Relaxed surfaces of HgAg2Br4 (Cmmm)

Miller indices refer to the conventional cell with roughly a = 8.0 Å, b = 11.4 Å, c = 4.1 Å. A slab's termination, or an adsorbate's site, needn't be the most stable one. Unless it was free, the lattice is the bulk crystal's, which may come from another functional.

A (010) slab (6 Ag, 12 Br and 3 Hg atoms), relaxed in r2SCAN+rVV10 with the first 7 atoms held:
21
Lattice="4.0628 0 0 0 8.0585 0 0 0 28.6605" pbc="T T F"
Ag 2.031 2.015 12.929
Br 0 4.029 12.888
Ag 2.031 6.044 12.929
Br 0 0 12.969
Hg 0 0 15.773
Br 2.031 1.987 15.773
Br 2.031 6.071 15.773
Br 3.438 0.003 6.534
Br 0.183 4.032 7.306
Ag 1.49 1.628 7.446
Ag 1.485 6.443 7.453
Br 2.057 2.01 10.117
Hg 4.058 4.029 10.055
Br 2.059 6.05 10.118
Br 0.001 4.032 18.463
Br 0.003 0.005 18.611
Ag 2.02 2.026 18.652
Ag 2.046 6.046 18.655
Hg 0.011 4.022 21.317
Br 2.466 2.095 21.558
Br 1.62 5.948 21.56

A (010) slab (12 Ag, 24 Br and 6 Hg atoms), relaxed in r2SCAN+rVV10:
42
Lattice="8.1257 0 0 4.0628 8.0585 0 0 0 31.4638" pbc="T T F"
Br 5.346 2.103 6.805
Br 6.718 6.104 6.897
Hg 4.002 0.084 7.188
Br 7.92 0.049 9.048
Ag 6.2 2.276 9.498
Ag 6.205 5.915 9.679
Br 3.816 0.11 10.044
Br 8.248 4.011 10.134
Br 4.193 4.126 10.065
Ag 10.388 7.942 11.128
Ag 1.175 0.092 11.259
Hg 4.091 4.009 12.708
Hg 8.147 4.029 12.758
Br 6.114 1.963 12.915
Br 6.081 6.127 12.913
Br 2.037 1.968 12.973
Br 10.221 6.06 12.982
Br 4.085 4 15.495
Br 8.098 4.062 15.494
Ag 2.031 2.015 15.732
Ag 6.094 2.015 15.732
Ag 6.058 6.082 15.688
Ag 10.193 6.006 15.776
Br 8.104 0.03 15.968
Br 8.153 8.026 15.97
Br 2.026 2.061 18.491
Br 6.075 2.066 18.549
Br 6.03 6.028 18.482
Br 10.17 5.961 18.551
Hg 4.041 0 18.706
Hg 8.097 0.021 18.756
Ag 2.888 3.938 20.205
Ag 5.863 4.146 20.336
Br 3.94 0.019 21.33
Br 8.373 3.919 21.419
Br 12.058 7.962 21.399
Ag 10.046 6.172 21.785
Ag 5.989 1.754 21.966
Br 4.268 3.98 22.415
Hg 8.187 3.946 24.276
Br 9.534 5.984 24.567
Br 6.843 1.927 24.659

A (100) slab (8 Ag, 16 Br and 4 Hg atoms), relaxed in r2SCAN+rVV10 with the first 14 atoms held:
28
Lattice="4.0628 0 0 0 11.3759 0 0 0 28.5296" pbc="T T F"
Br 2.031 5.688 11.229
Br 2.031 0 11.284
Ag 2.031 2.844 11.256
Ag 2.031 8.532 11.256
Hg 0 0 13.271
Br 0 2.803 13.271
Br 0 8.573 13.271
Br 2.031 0 15.259
Ag 2.031 2.844 15.286
Br 2.031 5.688 15.313
Ag 2.031 8.532 15.286
Br 0 2.885 17.3
Hg 0 5.688 17.3
Br 0 8.491 17.3
Br 2.126 0.069 6.178
Br 2.776 5.701 7.298
Ag 0.1 10.495 7.579
Ag 2.115 0.969 8.624
Hg 0.594 5.752 9.041
Br 0.081 2.724 9.243
Br 0.03 8.66 9.367
Br 2.031 0.001 18.913
Br 2.031 5.688 19.33
Ag 2.031 2.873 19.372
Ag 2.031 8.504 19.37
Hg 0 0 20.849
Br 0 2.477 21.385
Br 0 8.899 21.384

A (241) slab (12 Ag, 24 Br and 6 Hg atoms), relaxed in r2SCAN+rVV10 with the first 14 atoms held:
42
Lattice="8.0681 0 0 0.0674 11.4439 0 0 0 24.5425" pbc="T T F"
Br 2.067 5.71 11.234
Br 6.059 5.729 11.249
Ag 2.022 2.849 11.263
Ag 2.055 8.571 11.263
Hg 6.09 8.571 11.263
Br 2.044 11.432 11.292
Br 6.12 11.413 11.276
Hg 0 0 13.28
Ag 4.034 0 13.28
Br 0.03 2.842 13.293
Br 4.022 2.861 13.309
Ag 4.068 5.722 13.28
Br 4.113 8.583 13.251
Br 8.105 8.602 13.266
Br 6.245 11.054 6.945
Br 2.113 0.303 7.145
Br 1.9 5.32 7.18
Br 5.799 5.919 7.274
Ag 6.043 8.512 7.273
Hg 1.953 2.792 7.612
Ag 4.338 0.057 8.902
Ag 8.05 11.411 9.001
Ag 7.945 5.617 9.156
Hg 4.009 5.69 9.28
Br 8.097 8.531 9.342
Br 3.984 8.677 9.3
Br 4.159 2.81 9.4
Br 7.925 2.778 9.41
Br 1.931 5.761 15.143
Br 6.233 5.793 15.133
Br 6.061 0.04 15.2
Br 2.173 11.338 15.243
Hg 2.08 2.881 15.262
Ag 6.213 2.954 15.386
Ag 6.175 8.604 15.541
Ag 1.752 8.514 15.641
Hg 4.137 5.779 16.93
Ag 0.046 0.06 17.269
Br 0.29 2.652 17.268
Br 4.19 3.251 17.363
Br 3.976 8.268 17.398
Br 7.98 8.961 17.597

A (111) slab (16 Ag, 32 Br and 8 Hg atoms), relaxed in r2SCAN+rVV10 with the first 26 atoms held:
56
Lattice="8.0681 0 0 -3.9954 13.3562 0 0 0 28.2254" pbc="T T F"
Br -0.021 4.882 11.533
Br 4.055 4.876 11.509
Br -2.019 11.56 11.533
Br 2.057 11.554 11.509
Hg 0 0 12.385
Ag 4.034 0 12.385
Hg -1.998 6.678 12.385
Ag 2.036 6.678 12.385
Br 6.092 1.796 13.236
Br 4.094 8.475 13.236
Br 2.016 1.802 13.26
Br 0.018 8.48 13.26
Ag 0.024 3.645 14.113
Ag -1.974 10.323 14.113
Br 2.025 5.494 14.989
Br 6.101 5.488 14.965
Br 0.027 12.172 14.989
Br 4.103 12.166 14.965
Hg 2.046 0.612 15.841
Ag 6.08 0.612 15.841
Hg 0.048 7.29 15.841
Ag 4.082 7.29 15.841
Br 0.07 2.408 16.693
Br 4.061 2.414 16.717
Br -1.928 9.087 16.693
Br 2.064 9.092 16.717
Br 2.416 5.139 7.313
Br 3.677 11.245 7.903
Br -0.344 11.069 7.984
Br 6.421 4.345 8.061
Hg 1.807 12.703 8.831
Hg 4.287 5.803 8.872
Ag 0.364 5.868 8.894
Ag -2.176 12.738 8.878
Br 4.196 1.185 9.648
Br -2.187 7.875 9.715
Br 0.138 1.212 9.877
Br 1.858 7.963 9.886
Ag -0.046 9.807 10.402
Ag 3.967 9.779 10.367
Ag 6.113 3.035 10.537
Ag 0.005 10.934 17.688
Ag 6.165 4.161 17.823
Ag 2.152 4.19 17.858
Br 4.261 6.006 18.34
Br -2.087 12.756 18.349
Br 0.238 6.093 18.511
Br 1.923 12.784 18.577
Ag 0.227 1.23 19.347
Ag -2.314 8.1 19.332
Hg 4.311 1.266 19.395
Hg 1.832 8.165 19.354
Br 6.462 2.9 20.241
Br -0.303 9.624 20.164
Br 2.441 2.723 20.323
Br 3.703 8.829 20.912

A (001) slab (16 Ag, 32 Br and 8 Hg atoms), relaxed in r2SCAN+rVV10:
56
Lattice="6.9705 0 0 -2.3459 13.1516 0 0 0 30.6514" pbc="T T F"
Br 2.008 1.452 6.972
Br 2.617 11.699 6.972
Hg 0 0 7.565
Br 3.665 5.26 8.753
Br 0.96 7.891 8.753
Ag 3.485 0 9.144
Ag 2.928 2.829 9.181
Ag 1.696 10.322 9.181
Br 5.699 1.638 9.46
Br -1.074 11.514 9.46
Ag -1.173 6.576 9.624
Hg 2.312 6.576 10.931
Br 0.287 4.804 11.129
Br 4.338 8.347 11.129
Br 2.3 1.577 11.434
Br 2.325 11.574 11.434
Hg 0 0 11.491
Ag -1.173 6.576 12.934
Br 3.565 4.983 13.127
Br 1.06 8.169 13.127
Ag 1.24 3.291 13.361
Ag 3.384 9.861 13.361
Ag 3.485 0 13.492
Br 5.829 1.626 13.456
Br -1.204 11.525 13.456
Hg 2.312 6.576 15.097
Br 0.033 4.966 15.206
Br 4.592 8.185 15.206
Br 2.28 1.609 15.445
Br 2.345 11.542 15.445
Hg 0 0 15.554
Br 3.454 4.95 17.196
Ag -1.173 6.576 17.159
Br 1.171 8.202 17.196
Ag 1.072 3.285 17.29
Ag 3.552 9.866 17.29
Br 5.718 1.593 17.524
Br -1.094 11.558 17.524
Ag 3.485 0 17.718
Br 0.013 4.998 19.217
Hg 2.312 6.576 19.16
Br 4.612 8.153 19.217
Br 2.025 1.771 19.522
Br 2.599 11.38 19.522
Hg 0 0 19.721
Ag 3.485 0 21.028
Br 3.584 4.938 21.192
Br 1.04 8.214 21.192
Ag -0.616 3.747 21.47
Ag -1.173 6.576 21.508
Ag 5.24 9.405 21.47
Br 5.618 1.316 21.898
Br -0.993 11.836 21.898
Hg 2.312 6.576 23.086
Br 0.305 5.123 23.679
Br 4.32 8.028 23.679

A (221) slab (10 Ag, 20 Br and 5 Hg atoms), relaxed in r2SCAN+rVV10 with the first 14 atoms held:
35
Lattice="6.9705 0 0 2.3123 10.4531 0 0 0 25.9367" pbc="T T F"
Br 6.995 6.276 11.033
Br 2.288 1.019 11.069
Ag 1.156 3.647 11.051
Ag 5.798 8.874 11.051
Hg 0 0 12.329
Br 5.822 2.599 12.346
Br 3.461 7.854 12.312
Ag 3.485 1.579 13.607
Br 2.288 4.178 13.625
Ag 8.127 6.806 13.607
Br 6.995 9.434 13.589
Br 1.149 0.559 14.867
Hg 6.97 3.158 14.885
Br 5.822 5.758 14.902
Br 2.918 1.722 6.816
Br 8.052 6.346 7.049
Hg 1.945 3.965 7.37
Ag 1.189 0.495 8.521
Br 4.571 8.266 8.462
Ag 5.769 5.701 8.588
Br 6.636 3.01 8.653
Hg 2.332 7.282 9.741
Br 8.171 9.808 9.676
Br 3.421 4.741 9.753
Br 4.681 2.115 16.074
Br 2.211 7.315 16.246
Ag 3.571 4.831 16.289
Ag 7.861 9.975 16.437
Ag 3.594 9.528 17.213
Br 1.255 3.809 17.392
Hg 6.829 6.233 17.458
Br 5.986 8.72 17.967
Ag 5.956 2.6 18.69
Br 4.875 4.956 18.861
Br 6.788 0.223 19.068

A (041) slab (10 Ag, 20 Br and 5 Hg atoms), relaxed in r2SCAN+rVV10 with the first 14 atoms held:
35
Lattice="8.0585 0 0 -4.0293 9.9186 0 0 0 27.181" pbc="T T F"
Ag 2.015 0.033 11.86
Ag 6.044 0.033 11.86
Br -1.987 4.993 11.86
Br 1.987 4.993 11.86
Br 0 1.721 12.991
Hg 0 6.657 13.025
Br 4.029 1.674 13.058
Ag 2.015 3.362 14.19
Ag 6.044 3.362 14.19
Br -1.987 8.321 14.19
Br 1.987 8.321 14.19
Br 0 5.049 15.321
Hg 4.029 0.067 15.355
Br 4.029 5.003 15.388
Br 2.979 8.119 7.183
Br -0.075 5.216 8.458
Hg 8.042 0.001 8.59
Br 1.894 1.53 9.365
Ag 1.969 6.764 9.402
Br 6.109 1.72 9.598
Ag -1.982 6.653 9.616
Hg 0 3.417 10.633
Br 4.113 8.026 10.784
Br 0.04 8.35 10.778
Ag 3.936 7.687 15.961
Br 6.044 1.642 16.455
Br 2.057 1.894 16.647
Ag -1.858 6.232 16.928
Br -0.112 8.23 17.491
Hg 4.014 3.201 17.808
Br 3.895 8.511 18.471
Ag 5.798 0.046 18.826
Ag -1.986 9.866 18.821
Br 5.338 4.929 19.093
Br 3.892 1.308 20.076
